Relaxed structures from a DFT study of one Ru atom on free-standing monolayer 1H-MoSe2 with one Mo vacancy

They can include metastable forms and reference structures, such as a clean host or a free molecule. Learned potentials proposed many of the starting structures, and made any amorphous part.

A slab (Mo26RuSe54, net moment 2 μB), relaxed in r2SCAN+rVV10:
81
Lattice="14.8664 8.5831 0 -14.8664 8.5831 0 0 0 17" pbc="T T F"
Se -8.293 4.791 6.35
Se -4.976 4.779 6.341
Se 4.93 4.779 6.342
Se -6.635 7.646 6.334
Se 6.589 7.645 6.334
Se -3.328 7.654 6.332
Se -0.023 7.652 6.344
Se 3.281 7.654 6.332
Se -8.29 10.505 6.343
Se -4.981 10.514 6.336
Se -1.674 10.516 6.349
Se 1.627 10.516 6.349
Se 4.934 10.514 6.335
Se 8.244 10.505 6.342
Se -3.299 1.911 6.368
Se 3.254 1.912 6.368
Se -1.671 4.801 6.351
Se 1.625 4.802 6.351
Se 8.246 4.791 6.351
Se -9.947 7.642 6.36
Se 9.9 7.641 6.362
Se -3.316 13.385 6.372
Se -0.024 13.384 6.387
Se 3.268 13.385 6.37
Se -0.022 1.895 6.519
Se 13.328 7.717 6.626
Se 1.494 16.301 6.62
Mo -4.978 2.874 8.007
Mo -1.705 2.931 8.029
Mo 1.66 2.932 8.029
Mo 4.932 2.875 8.008
Mo -9.934 5.739 8.025
Mo -6.629 5.741 7.995
Mo 6.582 5.741 7.996
Mo 9.887 5.738 8.027
Mo -3.333 5.758 7.998
Mo -0.023 5.757 8.014
Mo 3.287 5.758 7.999
Mo -11.549 8.604 8.043
Mo -8.274 8.599 8.003
Mo -4.982 8.603 7.991
Mo -1.679 8.604 7.998
Mo 1.633 8.604 7.998
Mo 4.935 8.603 7.991
Mo 8.227 8.599 8.004
Mo 11.503 8.603 8.045
Mo -6.634 11.459 7.998
Mo -3.337 11.452 8.008
Mo -0.023 11.453 8.023
Mo 3.29 11.453 8.007
Mo 6.588 11.459 7.997
Mo -1.672 14.256 8.075
Mo 1.625 14.257 8.074
Se -3.331 1.941 9.688
Se 3.285 1.941 9.688
Se -8.268 4.779 9.661
Se -4.983 4.791 9.655
Se -1.694 4.844 9.68
Se 1.648 4.844 9.68
Se 4.936 4.791 9.655
Se 8.221 4.779 9.663
Se -9.892 7.642 9.69
Se -6.621 7.645 9.655
Se 6.574 7.645 9.655
Se 9.845 7.643 9.692
Se -3.335 7.66 9.655
Se -0.023 7.666 9.662
Se 3.289 7.66 9.655
Se -8.278 10.509 9.66
Se -4.992 10.497 9.658
Se -1.685 10.493 9.666
Se 1.639 10.493 9.665
Se 4.945 10.498 9.657
Se 8.231 10.509 9.66
Se -3.364 13.324 9.702
Se -0.023 13.32 9.73
Se 3.318 13.324 9.7
Se -0.023 2.162 9.844
Se 13.014 7.528 9.882
Se 1.805 16.112 9.878
Ru -0.023 0.042 10.668

A slab (Mo26RuSe54, net moment 2 μB), relaxed in r2SCAN+rVV10:
81
Lattice="14.8664 8.5831 0 -14.8664 8.5831 0 0 0 17" pbc="T T F"
Se 3.358 1.961 6.822
Se -1.643 4.738 6.841
Se -8.284 4.792 6.85
Se -4.963 4.766 6.846
Se 1.65 4.789 6.819
Se 4.946 4.808 6.846
Se 8.228 4.773 6.841
Se -6.611 7.629 6.84
Se -3.305 7.615 6.846
Se -0.011 7.63 6.849
Se 9.849 7.629 6.843
Se 13.094 7.582 6.8
Se -9.913 7.651 6.82
Se 3.282 7.66 6.84
Se 6.572 7.659 6.842
Se -8.249 10.495 6.847
Se -4.967 10.478 6.842
Se -1.666 10.493 6.841
Se 1.627 10.519 6.846
Se 4.923 10.53 6.846
Se 8.234 10.51 6.841
Se 11.554 10.482 6.846
Se -3.354 13.331 6.843
Se -0.03 13.382 6.847
Se 3.262 13.408 6.842
Se 0.051 1.812 6.933
Se -13.291 7.755 6.934
Mo -1.649 2.839 8.5
Mo 1.765 2.919 8.5
Mo 4.977 2.896 8.501
Mo -6.616 5.73 8.502
Mo -3.298 5.703 8.501
Mo -0.002 5.708 8.5
Mo 9.868 5.719 8.501
Mo -9.943 5.761 8.502
Mo 3.277 5.758 8.501
Mo 6.59 5.752 8.502
Ru 14.589 8.445 8.5
Mo -8.261 8.576 8.502
Mo -4.961 8.572 8.502
Mo -1.662 8.586 8.501
Mo 1.636 8.605 8.501
Mo 4.924 8.617 8.502
Mo 8.219 8.607 8.501
Mo 11.515 8.553 8.5
Mo -11.475 8.685 8.501
Mo -6.609 11.448 8.502
Mo -3.322 11.431 8.501
Mo 9.896 11.44 8.501
Mo -0.03 11.466 8.501
Mo 3.27 11.492 8.502
Mo 6.585 11.467 8.502
Mo -1.721 14.312 8.5
Mo 1.615 14.352 8.501
Se 0.051 1.812 10.067
Se -13.291 7.755 10.067
Se 3.357 1.961 10.18
Se -1.643 4.737 10.159
Se -8.284 4.793 10.153
Se -4.962 4.766 10.156
Se 1.65 4.788 10.182
Se 4.945 4.808 10.156
Se 8.229 4.773 10.162
Se -6.611 7.629 10.163
Se -3.305 7.615 10.157
Se -0.011 7.629 10.153
Se 9.85 7.629 10.159
Se 13.094 7.582 10.2
Se -9.914 7.651 10.183
Se 3.282 7.66 10.163
Se 6.572 7.659 10.161
Se -8.249 10.495 10.156
Se -4.967 10.479 10.161
Se -1.666 10.493 10.162
Se 1.627 10.519 10.157
Se 4.923 10.53 10.157
Se 8.235 10.511 10.162
Se 11.555 10.482 10.154
Se -3.354 13.332 10.159
Se -0.03 13.382 10.155
Se 3.262 13.408 10.161

A slab (Mo26RuSe54, net moment 2 μB), relaxed in r2SCAN+rVV10:
81
Lattice="14.8664 8.5831 0 -14.8664 8.5831 0 0 0 17" pbc="T T F"
Se -4.949 4.765 6.342
Se 4.949 4.764 6.349
Se 8.255 4.767 6.344
Se -6.611 7.626 6.335
Se -3.3 7.628 6.334
Se 3.298 7.63 6.335
Se 6.601 7.628 6.332
Se 9.899 7.619 6.35
Se -8.266 10.489 6.349
Se -4.961 10.488 6.332
Se -1.647 10.497 6.342
Se 1.651 10.5 6.342
Se 4.955 10.496 6.334
Se 8.267 10.493 6.341
Se -3.278 1.892 6.367
Se 3.291 1.901 6.387
Se -8.268 4.776 6.35
Se -1.64 4.763 6.36
Se 1.645 4.752 6.371
Se -9.93 7.633 6.371
Se 0.002 7.62 6.35
Se -3.318 13.349 6.351
Se -0.001 13.383 6.367
Se 3.302 13.367 6.361
Se 13.241 7.646 6.517
Se 0.007 1.759 6.621
Se -13.344 7.714 6.624
Mo -4.951 2.864 8.007
Mo -1.672 2.894 8.042
Mo 4.963 2.866 8.023
Mo -9.909 5.724 8.026
Mo -6.603 5.722 7.997
Mo -3.306 5.732 8.003
Mo 0.001 5.725 8.026
Mo 3.307 5.737 8.008
Mo 6.603 5.725 7.998
Mo 9.897 5.715 8.013
Mo -8.246 8.581 8.008
Mo -4.955 8.581 7.991
Mo -1.653 8.585 7.996
Mo 1.653 8.589 7.998
Mo 4.953 8.586 7.991
Mo 8.241 8.581 7.998
Mo 11.502 8.584 8.027
Mo -6.608 11.44 7.998
Mo -3.316 11.431 7.998
Mo 0.004 11.448 8.007
Mo 3.31 11.438 8.003
Mo 6.608 11.443 7.996
Mo -1.681 14.253 8.029
Mo 1.667 14.273 8.044
Mo 1.711 2.893 8.075
Mo -11.507 8.62 8.074
Se 3.347 1.933 9.73
Se -8.245 4.76 9.662
Se -4.958 4.773 9.659
Se -1.669 4.809 9.691
Se 1.673 4.825 9.701
Se 4.964 4.786 9.666
Se 8.244 4.761 9.662
Se -9.853 7.621 9.701
Se -6.591 7.625 9.657
Se -3.307 7.641 9.655
Se -0.001 7.647 9.662
Se 3.307 7.647 9.657
Se 6.593 7.632 9.655
Se 9.853 7.619 9.679
Se -8.241 10.49 9.666
Se -4.962 10.478 9.655
Se -1.653 10.486 9.655
Se 1.654 10.487 9.66
Se 4.963 10.484 9.655
Se 8.254 10.493 9.655
Se 11.548 10.487 9.686
Se -3.343 13.308 9.679
Se -0.011 13.34 9.688
Se 3.329 13.318 9.691
Se 13.011 7.512 9.843
Se 0.015 2.121 9.879
Se -13.024 7.537 9.881
Ru 14.846 8.573 10.668

A slab (Mo26RuSe54, net moment 2 μB), relaxed in r2SCAN+rVV10:
81
Lattice="14.8664 8.5831 0 -14.8664 8.5831 0 0 0 17" pbc="T T F"
Se 3.28 1.911 6.843
Se -0.002 2.028 6.8
Se -4.967 4.77 6.84
Se -1.665 4.813 6.841
Se 1.663 4.814 6.839
Se 4.967 4.772 6.839
Se -9.963 7.629 6.838
Se -6.64 7.629 6.843
Se -3.329 7.637 6.838
Se -0.001 7.646 6.836
Se 3.328 7.638 6.839
Se 6.64 7.63 6.848
Se 9.961 7.629 6.847
Se -8.277 10.49 6.844
Se -4.975 10.487 6.838
Se -1.674 10.472 6.843
Se 1.671 10.472 6.842
Se 4.974 10.485 6.838
Se 8.277 10.488 6.849
Se -3.305 13.337 6.821
Se -0.003 13.271 6.819
Se 3.302 13.335 6.816
Se 6.593 13.352 6.848
Se -3.283 1.909 6.85
Se -6.593 13.354 6.851
Se -1.527 16.209 6.936
Se 1.521 16.209 6.931
Ru -0.001 0.302 8.501
Mo -4.941 2.868 8.504
Mo -1.631 2.91 8.501
Mo 1.629 2.91 8.498
Mo 4.939 2.868 8.499
Mo -6.62 5.722 8.499
Mo -3.326 5.737 8.499
Mo 3.324 5.737 8.498
Mo 6.618 5.722 8.503
Mo -0.001 5.753 8.497
Mo -11.605 8.584 8.497
Mo -8.3 8.58 8.498
Mo -4.983 8.586 8.498
Mo -1.668 8.575 8.497
Mo 1.666 8.575 8.496
Mo 4.981 8.585 8.501
Mo 8.297 8.58 8.506
Mo 11.602 8.584 8.506
Mo -6.616 11.439 8.501
Mo -3.329 11.441 8.5
Mo -0.001 11.401 8.497
Mo 3.327 11.441 8.497
Mo 6.614 11.439 8.501
Mo -1.627 14.171 8.502
Mo 1.625 14.171 8.497
Mo -4.926 14.306 8.505
Mo 4.923 14.306 8.497
Se -1.522 16.208 10.07
Se 1.524 16.207 10.065
Se -3.281 1.912 10.158
Se 3.28 1.91 10.152
Se 0.001 2.029 10.2
Se -4.967 4.774 10.161
Se -1.663 4.816 10.157
Se 1.662 4.815 10.156
Se 4.963 4.771 10.16
Se -9.963 7.629 10.156
Se -6.64 7.631 10.154
Se -3.328 7.639 10.157
Se -0.001 7.646 10.156
Se 3.325 7.638 10.158
Se 6.636 7.63 10.159
Se 9.961 7.629 10.166
Se -8.279 10.489 10.154
Se -4.974 10.485 10.161
Se -1.672 10.471 10.152
Se 1.671 10.471 10.151
Se 4.971 10.487 10.162
Se 8.275 10.491 10.159
Se -3.302 13.334 10.184
Se 0.001 13.268 10.178
Se 3.302 13.335 10.178
Se -6.595 13.352 10.155
Se 6.591 13.354 10.151

A slab (Mo26RuSe54), relaxed in r2SCAN+rVV10:
81
Lattice="14.8664 8.5831 0 -14.8664 8.5831 0 0 0 17" pbc="T T F"
Se -3.318 1.918 6.838
Se 3.293 1.902 6.844
Se -4.963 4.772 6.842
Se -1.66 4.79 6.832
Se 1.645 4.777 6.839
Se 4.95 4.764 6.842
Se 8.257 4.768 6.847
Se -9.908 7.62 6.839
Se -6.612 7.63 6.842
Se -3.313 7.635 6.841
Se -0.006 7.635 6.842
Se 3.302 7.626 6.842
Se 6.606 7.623 6.842
Se 9.91 7.622 6.827
Se -8.266 10.489 6.842
Se -4.962 10.493 6.842
Se -1.663 10.489 6.843
Se 1.651 10.483 6.842
Se 4.955 10.481 6.841
Se 8.252 10.482 6.843
Se 0.002 13.334 6.838
Se 3.318 13.334 6.833
Se 6.609 13.345 6.842
Se -3.312 13.355 6.827
Se -0.018 1.929 6.856
Se 13.298 7.678 6.929
Se 1.662 16.186 6.855
Ru 0.138 0.078 8.498
Mo -1.696 2.902 8.499
Mo 1.643 2.878 8.499
Mo 4.948 2.857 8.499
Mo -6.611 5.723 8.5
Mo -3.309 5.73 8.5
Mo -0.008 5.729 8.499
Mo 3.299 5.72 8.5
Mo 6.6 5.719 8.5
Mo 9.916 5.725 8.5
Mo -11.554 8.567 8.499
Mo -8.264 8.581 8.5
Mo -4.963 8.587 8.5
Mo -1.661 8.585 8.5
Mo 1.651 8.58 8.5
Mo 4.954 8.576 8.5
Mo 8.26 8.571 8.5
Mo 11.513 8.603 8.499
Mo -6.614 11.441 8.5
Mo -0.005 11.433 8.5
Mo 3.307 11.436 8.5
Mo 6.603 11.436 8.5
Mo 9.898 11.447 8.5
Mo -3.315 11.452 8.5
Mo 1.665 14.248 8.499
Mo -1.661 14.252 8.499
Mo 4.957 14.296 8.499
Se -0.018 1.929 10.141
Se 13.299 7.678 10.069
Se 1.662 16.186 10.142
Se -3.318 1.918 10.161
Se 3.293 1.902 10.153
Se -4.963 4.772 10.157
Se -1.66 4.789 10.166
Se 1.644 4.777 10.16
Se 4.95 4.763 10.158
Se 8.257 4.768 10.154
Se -9.908 7.62 10.16
Se -6.612 7.63 10.158
Se -3.313 7.635 10.159
Se -0.005 7.635 10.157
Se 3.301 7.625 10.158
Se 6.606 7.623 10.158
Se 9.911 7.622 10.173
Se -8.267 10.489 10.158
Se -4.962 10.493 10.159
Se -1.663 10.489 10.157
Se 1.651 10.483 10.157
Se 4.955 10.481 10.159
Se 8.252 10.482 10.157
Se 0.002 13.335 10.161
Se 3.317 13.335 10.166
Se 6.609 13.345 10.157
Se -3.311 13.355 10.173

A slab (Mo26Se54), relaxed in r2SCAN+rVV10:
80
Lattice="14.8664 8.5831 0 -14.8664 8.5831 0 0 0 17" pbc="T T F"
Se 3.327 1.943 6.829
Se -8.271 4.784 6.844
Se -4.952 4.761 6.843
Se -1.639 4.753 6.848
Se 1.65 4.795 6.833
Se 4.94 4.795 6.84
Se 8.218 4.767 6.838
Se -9.908 7.648 6.834
Se -6.611 7.625 6.84
Se -3.304 7.627 6.845
Se -0.011 7.645 6.843
Se 6.566 7.649 6.839
Se 9.83 7.619 6.841
Se 13.083 7.575 6.833
Se 3.279 7.662 6.84
Se -8.263 10.497 6.84
Se -4.978 10.478 6.839
Se -1.66 10.509 6.842
Se 1.628 10.531 6.843
Se 4.933 10.525 6.846
Se 8.251 10.507 6.842
Se -3.372 13.32 6.841
Se 3.277 13.404 6.849
Se 0.059 1.844 6.883
Se -13.259 7.745 6.884
Se 11.594 10.459 6.856
Se -0.031 13.428 6.857
Mo -1.591 2.833 8.499
Mo -4.944 2.855 8.5
Mo 1.698 2.895 8.499
Mo 4.961 2.887 8.501
Mo -6.609 5.721 8.501
Mo -3.303 5.714 8.5
Mo 0 5.732 8.5
Mo 6.581 5.74 8.501
Mo 9.852 5.71 8.501
Mo -9.922 5.75 8.501
Mo 3.292 5.755 8.5
Mo 11.503 8.524 8.5
Mo -11.53 8.639 8.5
Mo -8.256 8.59 8.501
Mo -4.965 8.575 8.501
Mo -1.658 8.597 8.501
Mo 1.631 8.615 8.501
Mo 4.925 8.612 8.501
Mo 8.205 8.6 8.501
Mo -6.624 11.446 8.501
Mo -3.336 11.422 8.501
Mo -0.019 11.49 8.501
Mo 3.278 11.482 8.501
Mo 6.597 11.465 8.501
Mo -1.752 14.316 8.5
Mo 1.639 14.405 8.5
Se 0.059 1.844 10.115
Se -13.259 7.746 10.116
Se 11.595 10.459 10.143
Se -0.031 13.428 10.144
Se 3.326 1.943 10.171
Se -8.271 4.784 10.158
Se -4.951 4.761 10.158
Se -1.639 4.752 10.151
Se 1.649 4.795 10.166
Se 4.94 4.795 10.161
Se 8.218 4.767 10.164
Se -9.909 7.648 10.167
Se -6.611 7.625 10.162
Se -3.304 7.626 10.156
Se -0.011 7.645 10.158
Se 6.566 7.649 10.163
Se 9.831 7.62 10.16
Se 13.084 7.576 10.166
Se 3.278 7.662 10.161
Se -8.263 10.497 10.162
Se -4.978 10.478 10.163
Se -1.66 10.509 10.159
Se 1.628 10.531 10.159
Se 4.933 10.525 10.156
Se 8.252 10.507 10.159
Se -3.371 13.32 10.16
Se 3.277 13.404 10.152
